Relaxed point defects in BaTiN2 (P21/c)

Each is one defect in a periodic cell, named by the atoms that it adds and removes. Nearby atoms may have rearranged, and its site needn't be the most stable one. Unless it was free, the lattice is the bulk crystal's, which may come from another functional.

One N vacancy (Ba12N23Ti12, charge +3), loosely relaxed in r2SCAN:
47
Lattice="-2.2 -7.7597 5.6475 6.5649 -7.7597 0.0074 4.3649 7.7597 5.6549" pbc="T T T"
N 4.94 -6.032 0.601
Ba 1.864 0.36 1.153
Ba 3.714 -3.39 1.685
N 0.776 -2.05 2.238
N 4.396 -0.782 2.366
Ti 4.897 -6.641 2.462
N 4.373 -8.463 2.585
Ti 6.092 -1.213 3.225
Ti 6.105 -8.899 3.339
N 6.604 -7.06 3.301
N 3.63 -5.609 3.412
N 3.765 2.104 3.452
Ba 0.938 -4.387 3.655
Ba 7.314 -4.467 4.078
Ba 2.362 -8.15 4.501
Ba 2.595 -0.564 4.622
Ba 9.073 -0.573 4.633
Ti 3.764 -12.839 5.059
N 3.335 -11.014 5.145
N 6.252 -9.691 5.146
N 6.209 -1.735 5.052
Ti 3.732 -4.979 5.247
N 3.231 -3.152 5.324
Ti 3.78 2.754 5.255
N 3.266 4.591 5.307
Ti 4.661 -9.994 6.033
N 5.444 -4.563 6.116
Ti 4.961 -2.72 6.116
N 5.5 3.171 6.113
Ti 4.991 5.012 6.106
N 2.433 -5.99 6.203
N 2.505 1.74 6.255
Ba 6.316 -7.072 6.666
Ba 6.197 0.538 6.673
Ba 1.368 -3.277 7.433
Ba 7.983 -3.265 7.483
N 4.957 -10.265 7.822
N 5.111 -2.018 7.895
Ti 2.702 -6.676 7.973
N 2.116 -0.702 8.14
Ti 2.591 1.131 8.055
N 4.468 -7.174 8.688
N 7.773 -5.658 9.02
Ti 3.841 -1.093 8.952
N 4.278 0.81 8.968
Ba 5.006 -4.416 9.41
N 4.043 -1.75 10.73

One N vacancy (Ba12N23Ti12, charge +1), loosely relaxed in r2SCAN:
47
Lattice="-2.2 -7.7597 5.6475 6.5649 -7.7597 0.0074 4.3649 7.7597 5.6549" pbc="T T T"
N 4.691 -6.036 0.578
Ba 3.587 -3.363 1.811
N 0.729 -2.157 2.291
Ti 4.844 -6.648 2.396
N 4.347 -8.481 2.506
N 4.324 -0.712 2.505
N 6.59 -7.045 3.204
Ti 6.045 -1.141 3.205
Ti 6.071 -8.88 3.321
N 3.594 -5.634 3.4
N 3.683 2.182 3.406
Ba 0.701 -4.453 3.887
Ba 7.349 -4.495 3.892
Ba 2.515 -8.296 4.595
Ba 2.526 -0.563 4.607
Ba 9.096 -0.539 4.612
N 6.283 -1.805 4.966
Ti 3.729 -12.769 5.231
N 6.156 -9.459 5.175
Ti 3.736 -5.008 5.196
Ti 3.762 2.771 5.23
N 3.234 -10.913 5.269
N 3.249 -3.165 5.261
N 3.251 4.606 5.32
N 5.484 -4.606 5.979
Ti 5.002 -2.769 6.035
N 5.498 3.165 6.024
N 5.442 -12.298 6.097
Ti 4.895 -10.5 6.103
Ti 4.981 5.007 6.117
N 2.471 -6.005 6.221
N 2.491 1.737 6.211
Ba -0.368 -7.225 6.696
Ba 6.271 -7.11 6.659
Ba 6.212 0.539 6.687
Ba 1.453 -3.342 7.405
Ba 7.999 -3.325 7.451
N 5.11 -2.153 7.847
Ti 2.66 -6.629 8.011
Ti 2.66 1.116 8.028
N 2.144 -0.718 8.136
N 4.425 -7.126 8.742
N 4.401 0.706 8.805
Ti 3.89 -1.131 8.905
N 8.008 -5.612 9.078
Ba 5.097 -4.414 9.517
N 4.023 -1.74 10.727

One N vacancy (Ba12N23Ti12, charge -1), loosely relaxed in r2SCAN:
47
Lattice="-2.2 -7.7597 5.6475 6.5649 -7.7597 0.0074 4.3649 7.7597 5.6549" pbc="T T T"
N 4.637 -6.006 0.583
Ba 3.595 -3.356 1.795
N 0.763 -2.13 2.275
Ti 4.821 -6.629 2.404
N 4.333 -8.485 2.501
N 4.315 -0.725 2.522
N 6.58 -7.023 3.209
Ti 6.061 -1.17 3.197
Ti 6.074 -8.88 3.315
N 3.524 -5.659 3.406
N 3.637 2.152 3.407
Ba 7.37 -4.503 3.905
Ba 0.709 -4.426 3.905
Ba 2.52 -8.295 4.611
Ba 2.504 -0.558 4.611
Ba 9.108 -0.539 4.617
N 6.348 -1.843 4.973
Ti 3.711 -12.766 5.237
N 3.249 -10.905 5.246
N 6.176 -9.472 5.157
Ti 3.697 -4.998 5.202
Ti 3.752 2.762 5.222
N 3.249 -3.13 5.265
N 3.282 4.623 5.319
N 5.451 -4.635 5.983
Ti 5.024 -2.767 6.02
N 5.503 3.132 6.002
N 5.436 -12.319 6.091
Ti 4.9 -10.503 6.123
Ti 5.022 4.991 6.111
N 2.423 -5.985 6.228
N 2.492 1.754 6.237
Ba 6.283 -7.114 6.635
Ba -0.367 -7.218 6.713
Ba 6.232 0.542 6.676
Ba 1.481 -3.341 7.42
Ba 7.996 -3.299 7.434
N 5.139 -2.14 7.841
Ti 2.647 -6.649 8.019
Ti 2.647 1.125 8.046
N 2.162 -0.727 8.144
N 4.418 -7.119 8.74
N 4.404 0.73 8.805
Ti 3.918 -1.117 8.9
N 7.957 -5.636 9.081
Ba 5.108 -4.438 9.498
N 4.057 -1.745 10.717

One N vacancy (Ba12N23Ti12, charge +2, atomic moments summing to 0.5 μB), relaxed in r2SCAN:
47
Lattice="-2.2 -7.7597 5.6475 6.5649 -7.7597 0.0074 4.3649 7.7597 5.6549" pbc="T T T"
N 4.695 -5.999 0.59
Ba 3.531 -3.382 1.808
N 0.73 -2.139 2.287
Ti 4.84 -6.634 2.402
N 4.354 -8.468 2.482
N 4.345 -0.74 2.523
N 6.587 -7.039 3.211
Ti 6.048 -1.151 3.218
Ti 6.067 -8.871 3.312
N 3.561 -5.649 3.393
N 3.732 2.164 3.414
Ba 7.378 -4.557 3.938
Ba 0.694 -4.451 3.879
Ba 2.49 -8.286 4.559
Ba 2.522 -0.57 4.619
Ba 9.118 -0.505 4.669
N 6.296 -1.822 4.953
Ti 3.736 -12.757 5.244
N 6.138 -9.445 5.181
Ti 3.733 -5.023 5.184
Ti 3.77 2.767 5.239
N 3.25 -10.888 5.28
N 3.252 -3.18 5.251
N 3.252 4.599 5.301
N 5.482 -4.609 5.966
Ti 4.997 -2.778 6.03
N 5.493 3.17 6.048
N 5.446 -12.261 6.146
Ti 4.894 -10.485 6.099
Ti 4.974 5.016 6.113
N 2.478 -6.023 6.224
N 2.469 1.753 6.207
Ba 6.308 -7.07 6.622
Ba -0.364 -7.24 6.694
Ba 6.204 0.535 6.689
Ba 1.513 -3.373 7.39
Ba 8 -3.316 7.443
N 5.077 -2.161 7.837
Ti 2.678 -6.645 8.002
Ti 2.645 1.12 8.025
N 2.108 -0.709 8.132
N 4.464 -7.173 8.719
N 4.384 0.7 8.79
Ti 3.859 -1.133 8.896
N 8.024 -5.593 9.101
Ba 5.081 -4.403 9.522
N 4.011 -1.736 10.719

One Ba vacancy (Ba11N24Ti12, charge -2), relaxed in r2SCAN:
47
Lattice="-2.2 -7.7597 5.6475 6.5649 -7.7597 0.0074 4.3649 7.7597 5.6549" pbc="T T T"
N 4.671 -6.016 0.611
Ba 3.573 -3.332 1.806
N 0.685 -2.255 2.343
Ti 4.767 -6.682 2.425
N 4.459 -0.713 2.416
N 4.26 -8.52 2.517
Ti 6.013 -8.912 3.308
N 3.47 -5.632 3.345
Ti 6.165 -1.053 3.261
N 6.416 -7.051 3.363
N 3.726 2.234 3.429
Ba 7.417 -4.514 3.678
Ba 0.638 -4.518 3.947
Ba 2.468 -0.484 4.258
Ba 9.136 -0.54 4.671
Ba 2.295 -8.245 4.851
N 6.208 -9.505 5.108
Ti 3.792 -4.951 5.094
N 3.277 -3.099 5.149
N 6.252 -1.602 5.098
Ti 3.78 -12.772 5.302
Ti 3.743 2.765 5.259
N 3.211 -10.928 5.359
N 3.226 4.601 5.394
N 5.569 -4.537 5.79
Ti 5.007 -2.722 5.988
N 5.464 -12.286 6.123
Ti 4.956 -10.479 6.143
N 5.458 3.146 6.076
N 2.662 -5.917 6.24
N 2.484 1.647 6.176
Ti 4.981 5.01 6.156
Ba 6.226 -7.179 6.575
Ba 6.205 0.558 6.745
Ba 1.484 -3.317 7.326
Ba 7.941 -3.349 7.445
N 5.012 -2.267 7.847
N 5.204 -9.865 7.944
Ti 2.671 -6.599 8.004
Ti 2.657 1.063 8.012
N 2.105 -0.752 8.218
N 4.406 0.642 8.729
N 4.441 -6.968 8.754
Ti 3.87 -1.19 8.923
N 8.131 -5.575 9.11
Ba 5.093 -4.411 9.619
N 4.07 -1.894 10.69

One Ti vacancy (Ba12N24Ti11, charge -4), loosely relaxed in r2SCAN:
47
Lattice="-2.2 -7.7597 5.6475 6.5649 -7.7597 0.0074 4.3649 7.7597 5.6549" pbc="T T T"
N 4.796 -6.16 0.589
Ba 3.626 -3.347 1.74
N 0.753 -2.261 2.232
Ti 4.914 -6.687 2.406
N 4.373 -0.739 2.394
N 4.345 -8.505 2.65
N 6.671 -7.027 3.128
Ti 6.196 -8.901 3.345
Ti 6.125 -1.052 3.341
N 3.499 2.152 3.333
N 3.811 -5.463 3.4
Ba 0.691 -4.459 3.937
Ba 7.242 -4.386 3.871
Ba 9.195 -0.576 4.548
Ba 2.577 -0.559 4.631
Ba 2.645 -8.547 4.757
N 2.798 -11.085 5.142
N 6.61 -9.344 5.06
Ti 3.688 2.757 5.14
Ti 3.777 -12.677 5.245
Ti 3.778 -4.974 5.234
N 6.11 -1.611 5.19
N 3.247 -3.148 5.387
N 3.177 4.588 5.365
N 5.551 -12.589 5.89
N 5.449 3.115 5.925
N 5.519 -4.569 6.047
Ti 4.945 4.96 6.09
N 2.573 -6.107 6.158
Ti 4.968 -2.731 6.175
N 2.454 1.749 6.163
Ba 6.146 -7.329 6.719
Ba -0.392 -7.194 6.668
Ba 6.289 0.558 6.757
Ba 0.899 -3.205 7.149
Ba 7.966 -3.354 7.519
Ti 2.598 -6.634 8.002
N 5.201 -2.122 7.971
Ti 2.648 1.127 7.97
N 2.167 -0.718 8.056
N 5.351 -9.678 8.265
N 4.413 0.73 8.714
N 4.311 -6.936 8.844
Ti 3.892 -1.1 8.875
N 8.048 -5.627 9.044
Ba 5.085 -4.402 9.49
N 3.874 -1.685 10.689

One Ti vacancy (Ba12N24Ti11, charge -3, atomic moments summing to 0.7 μB), loosely relaxed in r2SCAN:
47
Lattice="-2.2 -7.7597 5.6475 6.5649 -7.7597 0.0074 4.3649 7.7597 5.6549" pbc="T T T"
N 4.786 -6.141 0.594
Ba 3.62 -3.359 1.759
N 0.801 -2.216 2.218
Ti 4.909 -6.691 2.414
N 4.352 -0.734 2.378
N 4.354 -8.51 2.64
N 6.666 -7.034 3.15
Ti 6.202 -8.914 3.334
Ti 6.115 -1.068 3.324
N 3.784 -5.498 3.41
N 3.526 2.165 3.353
Ba 0.771 -4.41 3.894
Ba 7.252 -4.384 3.894
Ba 2.585 -0.557 4.621
Ba 9.161 -0.576 4.553
Ba 2.638 -8.54 4.745
N 6.606 -9.429 5.037
N 2.788 -11.129 5.099
Ti 3.715 -12.7 5.212
Ti 3.777 -4.984 5.243
N 6.116 -1.617 5.178
Ti 3.707 2.766 5.163
N 3.244 -3.157 5.377
N 3.199 4.601 5.358
N 5.535 -12.52 5.932
N 5.472 3.136 5.941
N 5.504 -4.572 6.068
Ti 4.967 4.981 6.087
N 2.535 -6.092 6.157
Ti 4.97 -2.727 6.165
N 2.477 1.751 6.184
Ba 6.167 -7.362 6.714
Ba -0.375 -7.183 6.67
Ba 6.272 0.562 6.771
Ba 1.004 -3.198 7.216
Ba 7.952 -3.366 7.502
Ti 2.596 -6.631 7.996
N 5.189 -2.099 7.959
Ti 2.635 1.136 7.991
N 2.169 -0.716 8.062
N 5.328 -9.712 8.239
N 4.317 -6.953 8.808
N 4.392 0.758 8.759
Ti 3.896 -1.083 8.889
N 7.984 -5.655 9.05
Ba 5.035 -4.418 9.435
N 3.909 -1.669 10.7

One interstitial N atom (Ba12N25Ti12, charge +1, atomic moments summing to 1.4 μB), loosely relaxed in r2SCAN:
49
Lattice="-2.2 -7.7597 5.6475 6.5649 -7.7597 0.0074 4.3649 7.7597 5.6549" pbc="T T T"
N 4.709 -5.967 0.543
Ba 3.698 -3.297 1.761
N 6.406 -2.713 2.203
N 0.795 -2.09 2.29
N 4.378 -8.418 2.436
Ti 4.866 -6.576 2.354
N 4.279 -0.656 2.65
N 6.617 -6.982 3.124
Ti 6.101 -8.81 3.256
N 3.614 -5.588 3.386
Ti 5.993 -1.089 3.397
N 3.713 2.271 3.421
Ba 0.815 -4.438 3.76
Ba 7.37 -4.537 4.035
Ba 2.549 -8.283 4.521
Ba 2.474 -0.566 4.666
Ba 9.106 -0.562 4.661
N 3.309 -10.939 5.04
Ti 3.746 -12.818 5.09
N 6.169 -9.398 5.095
Ti 3.762 -5.005 5.203
N 6.232 -1.686 5.155
N 3.259 -3.168 5.319
Ti 3.783 2.796 5.266
N 3.26 4.623 5.393
N 5.533 -12.359 5.795
Ti 4.97 -10.593 5.925
N 5.495 -4.604 6.025
Ti 4.987 -2.767 6.133
N 5.501 3.189 6.098
Ti 5.007 5.038 6.147
N 2.551 -6.068 6.229
N 2.499 1.737 6.206
Ba -0.321 -7.19 6.666
Ba 6.226 0.573 6.73
Ba 6.207 -7.161 6.767
Ba 1.461 -3.344 7.393
Ba 7.986 -3.315 7.512
N 5.115 -2.178 7.937
N 5.4 -9.906 8.012
Ti 2.642 1.084 8.004
Ti 2.65 -6.602 8.061
N 2.157 -0.753 8.123
N 4.384 0.716 8.809
N 4.386 -7.064 8.851
Ti 3.892 -1.125 8.938
N 7.891 -5.715 8.993
Ba 5.078 -4.408 9.566
N 4.05 -1.719 10.758

One interstitial N atom (Ba12N25Ti12, charge +3), loosely relaxed in r2SCAN:
49
Lattice="-2.2 -7.7597 5.6475 6.5649 -7.7597 0.0074 4.3649 7.7597 5.6549" pbc="T T T"
N 4.656 -5.887 0.614
Ba 3.66 -3.272 1.551
N 0.659 -2.088 2.104
N 4.321 -8.259 2.423
Ti 4.876 -6.438 2.422
N 4.328 -0.734 2.441
N 6.627 -6.947 3.081
Ti 6.048 -8.764 3.159
Ti 6.041 -1.187 3.255
N 3.591 2.003 3.477
N 3.846 -5.219 3.598
Ba 0.763 -4.387 3.73
Ba 7.112 -4.409 4.102
Ba 2.396 -0.39 4.405
Ba 2.679 -8.282 4.611
Ba 8.973 -0.562 4.834
N 6.075 -9.415 4.957
Ti 3.768 -12.855 5.146
N 3.277 -11.022 5.058
N 6.185 -1.769 5.117
Ti 3.735 2.74 5.222
N 3.244 4.579 5.159
Ti 3.713 -4.771 5.423
N 5.524 -12.383 5.829
N 3.013 -2.819 5.943
Ti 4.946 -10.56 5.952
N 5.458 3.178 6.001
Ti 4.969 5.012 5.974
N 2.516 -5.922 6.261
N 5.409 -4.501 6.286
N 2.452 1.778 6.287
Ti 5.144 -2.606 6.398
Ba -0.346 -7.217 6.53
Ba 6.274 0.623 6.64
Ba 6.121 -7.236 6.695
N 3.21 -1.863 6.846
N 2.342 -1.067 7.44
Ba 0.989 -3.586 7.646
Ba 8.148 -3.362 7.645
N 4.975 -10.009 7.822
Ti 2.658 0.983 7.949
Ti 2.657 -6.67 8.056
N 5.712 -2.03 8.115
N 4.405 0.67 8.697
N 4.383 -7.127 8.827
Ti 4.168 -1.208 8.8
N 7.961 -6.016 9.084
Ba 5.15 -4.512 9.495
N 4.053 -1.78 10.564

One interstitial N atom (Ba12N25Ti12, charge -1), loosely relaxed in r2SCAN:
49
Lattice="-2.2 -7.7597 5.6475 6.5649 -7.7597 0.0074 4.3649 7.7597 5.6549" pbc="T T T"
N 4.697 -6.017 0.528
Ba 3.751 -3.28 1.758
N 6.264 -2.8 2.24
Ti 4.867 -6.596 2.348
N 0.79 -2.119 2.323
N 4.357 -8.438 2.459
N 4.27 -0.622 2.542
N 6.612 -6.992 3.125
Ti 6.082 -8.83 3.287
Ti 6.056 -1.14 3.283
N 3.613 -5.608 3.39
N 3.728 2.286 3.425
Ba 0.801 -4.418 3.811
Ba 7.353 -4.442 3.945
Ba 2.582 -8.289 4.576
Ba 2.534 -0.553 4.589
Ba 9.088 -0.595 4.603
Ti 3.756 -12.798 5.117
N 3.255 -10.972 5.071
N 6.101 -9.375 5.105
N 6.186 -1.626 5.121
Ti 3.761 -4.986 5.198
N 3.253 -3.14 5.304
Ti 3.774 2.797 5.26
N 3.261 4.63 5.441
N 5.525 -12.359 5.858
N 5.505 -4.575 6.003
Ti 4.932 -10.574 6.091
Ti 4.988 -2.741 6.107
N 5.503 3.172 6.076
N 2.513 -6.015 6.193
N 2.555 1.679 6.211
Ti 5.019 5.021 6.179
Ba -0.316 -7.188 6.674
Ba 6.222 -7.185 6.742
Ba 6.222 0.586 6.725
Ba 1.431 -3.329 7.41
Ba 7.975 -3.326 7.543
N 5.139 -2.175 7.933
N 5.424 -9.929 8.041
Ti 2.674 -6.601 8.039
Ti 2.667 1.077 8.018
N 2.185 -0.764 8.15
N 4.404 -7.023 8.756
N 4.41 0.713 8.831
N 7.943 -5.691 8.994
Ti 3.92 -1.132 8.951
Ba 5.078 -4.436 9.559
N 4.037 -1.718 10.769

One interstitial N atom (Ba12N25Ti12, charge -3), loosely relaxed in r2SCAN:
49
Lattice="-2.2 -7.7597 5.6475 6.5649 -7.7597 0.0074 4.3649 7.7597 5.6549" pbc="T T T"
N 4.786 -5.99 0.62
Ba 3.653 -3.363 1.721
N 0.038 -2.411 2.27
N 4.182 -8.355 2.373
Ti 4.872 -6.647 2.418
N 4.387 -0.768 2.483
N 6.631 -7.106 3.27
Ti 6.141 -1.098 3.29
N 3.659 -5.497 3.383
N 3.536 2.055 3.367
Ti 5.925 -8.846 3.665
Ba 7.353 -4.391 3.83
Ba 0.784 -4.393 3.926
Ba 2.409 -8.322 4.623
Ba 2.579 -0.604 4.648
Ba 9.137 -0.511 4.703
N 6.281 -1.7 5.118
N 4.73 -8.535 5.2
Ti 3.811 -5.019 5.215
N 0.327 -2.085 5.172
Ti 3.767 2.682 5.158
N 3.205 4.514 5.208
Ti 3.823 -12.661 5.274
N 3.162 -10.92 5.312
N 3.395 -3.162 5.325
N 5.504 3.131 5.933
Ti 5.084 -10.215 6.029
N 5.578 -4.62 6
N 5.515 -12.331 6.061
Ti 5.08 -2.791 6.143
Ti 4.855 4.944 6.148
N 2.588 1.655 6.227
N 2.498 -5.949 6.251
Ba 6.259 -7.19 6.74
Ba -0.426 -7.102 6.761
Ba 6.209 0.543 6.786
Ba 1.475 -3.312 7.383
Ba 8.16 -3.254 7.485
N 5.222 -9.839 7.931
Ti 2.633 -6.664 8.016
N 5.03 -2.208 7.982
Ti 2.654 1.117 8.07
N 2.134 -0.719 8.254
N 4.382 0.713 8.832
N 4.377 -6.998 8.855
Ti 3.854 -1.111 9.03
N 8.057 -5.549 9.083
Ba 5.207 -4.438 9.525
N 3.87 -1.623 10.895

One interstitial N atom (Ba12N25Ti12, charge +2, atomic moments summing to 0.7 μB), loosely relaxed in r2SCAN:
49
Lattice="-2.2 -7.7597 5.6475 6.5649 -7.7597 0.0074 4.3649 7.7597 5.6549" pbc="T T T"
N 4.665 -5.901 0.616
Ba 3.658 -3.286 1.575
N 0.667 -2.083 2.105
N 4.328 -8.269 2.425
Ti 4.87 -6.442 2.437
N 4.337 -0.755 2.458
N 6.62 -6.945 3.107
Ti 6.055 -8.767 3.167
Ti 6.053 -1.195 3.263
N 3.593 2.004 3.477
N 3.841 -5.226 3.596
Ba 0.758 -4.398 3.714
Ba 7.121 -4.401 4.112
Ba 2.424 -0.423 4.462
Ba 2.659 -8.284 4.582
Ba 9.003 -0.559 4.781
N 6.071 -9.421 4.964
Ti 3.764 -12.861 5.136
N 3.272 -11.02 5.062
N 6.215 -1.772 5.116
Ti 3.738 2.748 5.221
N 3.261 4.593 5.152
Ti 3.69 -4.76 5.443
N 5.525 -12.394 5.822
N 3.006 -2.85 5.888
Ti 4.949 -10.572 5.96
N 5.472 3.18 5.995
Ti 4.984 5.018 5.968
N 2.521 -5.964 6.271
N 5.393 -4.497 6.297
N 2.436 1.824 6.274
Ti 5.116 -2.585 6.389
Ba -0.347 -7.224 6.581
Ba 6.096 -7.235 6.7
Ba 6.278 0.612 6.653
N 3.231 -1.856 6.858
N 2.32 -1.014 7.468
Ba 8.147 -3.352 7.618
Ba 1.048 -3.541 7.654
N 4.979 -10.031 7.828
Ti 2.64 0.974 7.922
Ti 2.657 -6.684 8.063
N 5.716 -2.009 8.095
N 4.39 0.671 8.686
N 4.392 -7.129 8.84
Ti 4.123 -1.221 8.762
N 7.938 -6.003 9.075
Ba 5.128 -4.487 9.482
N 4.055 -1.773 10.554

One interstitial N atom (Ba12N25Ti12, charge -2, atomic moments summing to 0.7 μB), loosely relaxed in r2SCAN:
49
Lattice="-2.2 -7.7597 5.6475 6.5649 -7.7597 0.0074 4.3649 7.7597 5.6549" pbc="T T T"
N 4.727 -5.985 0.587
Ba 3.626 -3.339 1.729
N 0.186 -2.391 2.281
N 4.243 -8.379 2.395
Ti 4.871 -6.617 2.38
N 4.375 -0.759 2.491
N 6.626 -7.093 3.16
Ti 6.118 -1.117 3.305
N 3.685 -5.502 3.4
N 3.547 2.072 3.374
Ti 5.918 -8.835 3.51
Ba 0.783 -4.391 3.945
Ba 7.32 -4.426 3.862
Ba 2.487 -8.311 4.626
Ba 2.564 -0.57 4.626
Ba 9.096 -0.518 4.706
N 6.262 -1.702 5.134
Ti 3.791 -12.687 5.249
N 4.868 -8.598 5.185
Ti 3.801 -4.996 5.235
N 0.23 -1.976 5.228
Ti 3.761 2.704 5.163
N 3.211 4.541 5.215
N 3.183 -10.921 5.338
N 3.341 -3.146 5.351
N 5.501 3.132 5.928
N 5.5 -12.33 6.015
N 5.554 -4.609 6.037
Ti 5.035 -10.328 6.072
Ti 4.884 4.947 6.128
N 2.503 -5.966 6.25
Ti 5.052 -2.774 6.153
N 2.591 1.668 6.237
Ba -0.379 -7.123 6.715
Ba 6.267 -7.196 6.785
Ba 6.204 0.551 6.774
Ba 1.464 -3.299 7.448
Ba 8.124 -3.287 7.456
N 5.159 -9.921 7.955
Ti 2.64 -6.662 8.027
N 5.062 -2.174 7.98
Ti 2.66 1.123 8.078
N 2.14 -0.71 8.27
N 4.382 -7.025 8.85
N 4.39 0.733 8.869
Ti 3.877 -1.102 9.03
N 8.031 -5.542 9.063
Ba 5.182 -4.441 9.525
N 3.928 -1.661 10.873

One interstitial Ba atom (Ba13N24Ti12, charge +2), loosely relaxed in r2SCAN:
49
Lattice="-2.2 -7.7597 5.6475 6.5649 -7.7597 0.0074 4.3649 7.7597 5.6549" pbc="T T T"
N 4.64 -5.807 0.511
Ba 3.604 -3.357 1.663
N 0.483 -2.224 2.201
N 4.7 -0.765 2.157
N 4.265 -8.337 2.333
Ti 4.821 -6.5 2.268
N 6.608 -6.958 2.872
Ti 5.969 -8.74 3.157
Ti 6.314 -1.115 3.212
N 3.647 -5.535 3.417
Ba 2.586 -0.549 3.615
N 3.754 1.789 3.568
Ba 0.73 -4.348 3.814
Ba 7.145 -4.406 3.912
Ba 2.678 -8.192 4.688
Ba 9 -0.517 4.84
N 5.922 -9.119 5.036
N 6.296 -1.701 5.043
N 3.246 -2.953 5.073
Ti 3.781 -12.587 5.198
Ti 3.661 -4.825 5.161
N 3.139 4.286 5.25
N 3.266 -10.794 5.357
Ti 3.698 2.458 5.378
N 5.404 -4.46 5.935
N 5.556 -12.182 5.961
Ti 4.947 -2.617 5.993
Ti 5.005 -10.357 6.14
Ti 4.864 4.859 6.082
N 5.378 3.031 6.158
Ba -0.392 -7.017 6.315
N 2.501 -5.835 6.302
Ba 1.692 -1.3 6.343
N 2.575 1.23 6.346
Ba 6.106 -6.808 6.725
Ba 6.122 0.5 6.822
Ba 7.948 -3.187 7.443
N 4.894 -2.056 7.816
N 5.447 -9.887 7.97
Ti 2.843 -6.673 7.982
Ba 1.306 -3.795 8.037
Ti 2.698 1.141 8.282
N 2.123 -0.633 8.702
N 4.552 -7.013 8.813
N 8.059 -5.366 9.023
Ti 3.921 -1.132 9.148
N 4.425 0.731 9.117
Ba 5.109 -4.401 9.615
N 4.088 -1.968 10.838

One interstitial Ba atom (Ba13N24Ti12, charge +1, atomic moments summing to 0.6 μB), loosely relaxed in r2SCAN:
49
Lattice="-2.2 -7.7597 5.6475 6.5649 -7.7597 0.0074 4.3649 7.7597 5.6549" pbc="T T T"
N 4.621 -5.804 0.546
Ba 3.595 -3.393 1.669
N 4.714 -0.779 2.13
N 0.537 -2.21 2.174
N 4.274 -8.375 2.332
Ti 4.801 -6.524 2.296
N 6.591 -6.968 2.904
Ti 5.988 -8.768 3.147
Ti 6.321 -1.121 3.2
N 3.617 -5.571 3.43
Ba 2.61 -0.651 3.573
N 3.697 1.781 3.552
Ba 7.151 -4.409 3.921
Ba 0.77 -4.33 3.854
Ba 2.671 -8.198 4.687
Ba 8.993 -0.503 4.814
N 5.986 -9.19 5.018
N 6.318 -1.725 5.019
N 3.168 -2.992 5.066
Ti 3.762 -12.587 5.235
Ti 3.664 -4.852 5.188
N 3.164 4.315 5.227
N 3.271 -10.791 5.388
Ti 3.688 2.472 5.36
N 5.548 -12.204 5.985
N 5.424 -4.449 5.968
Ti 4.923 -2.592 5.97
Ti 5.03 -10.368 6.147
N 5.393 3.024 6.113
Ti 4.896 4.856 6.058
N 2.456 -5.839 6.316
Ba -0.389 -7.023 6.362
Ba 1.769 -1.22 6.364
N 2.517 1.367 6.408
Ba 6.084 -6.807 6.688
Ba 6.104 0.494 6.816
Ba 7.923 -3.224 7.405
N 4.906 -2.031 7.806
N 5.478 -9.87 7.959
Ti 2.816 -6.674 7.987
Ba 1.304 -3.784 7.984
Ti 2.682 1.198 8.326
N 2.141 -0.609 8.707
N 4.536 -7.008 8.812
N 7.992 -5.367 9.07
Ti 3.94 -1.101 9.143
N 4.426 0.77 9.135
Ba 5.124 -4.387 9.557
N 4.126 -1.968 10.82

One interstitial Ti atom (Ba12N24Ti13, charge +4), relaxed in r2SCAN:
49
Lattice="-2.2 -7.7597 5.6475 6.5649 -7.7597 0.0074 4.3649 7.7597 5.6549" pbc="T T T"
N 5.031 -5.836 0.549
Ba 1.788 0.303 1.146
Ba 3.913 -3.273 1.482
N 0.582 -2.085 2.148
N 4.277 -8.311 2.348
Ti 4.871 -6.505 2.349
N 4.226 -0.711 2.639
N 6.538 -7.016 3.138
Ti 5.974 -8.815 3.249
N 3.774 -5.289 3.38
Ba 0.932 -4.425 3.432
Ti 5.961 -1.243 3.363
Ba 7.084 -4.518 4.012
Ba 2.557 -8.46 4.457
Ba 2.41 -0.823 4.787
Ba 9.135 -0.23 4.816
N 3.602 -10.962 5.033
Ti 3.746 2.767 5.006
Ti 4.103 -12.779 5.06
N 6.213 -9.249 5.124
N 5.775 -1.929 5.111
Ti 3.751 -5.135 5.249
N 3.202 4.585 5.191
N -0.509 -4.584 5.922
N 2.734 -3.596 5.903
N 5.399 3.131 5.919
Ti 5.19 -10.516 6.01
N 2.555 1.696 5.998
Ti 4.939 4.988 6.013
N 2.417 -6.294 6.116
N 5.346 -4.671 6.2
Ti 4.732 -2.87 6.352
Ti 1.359 -4.813 6.616
Ba 6.12 0.438 6.565
Ba 6.235 -7.154 6.81
Ba 8.007 -3.296 7.393
N 4.809 -10.057 7.839
Ti 2.772 1.195 7.875
N 5.231 -2.134 7.979
N 2.284 -0.605 8.024
Ti 2.704 -6.761 8.056
Ba 0.919 -2.611 8.231
N 1.517 -5.287 8.559
N 4.473 0.761 8.705
Ti 3.954 -1.049 8.907
N 4.346 -7.151 8.965
N 8.075 -5.646 8.986
Ba 5.13 -4.456 9.507
N 4.013 -1.763 10.686
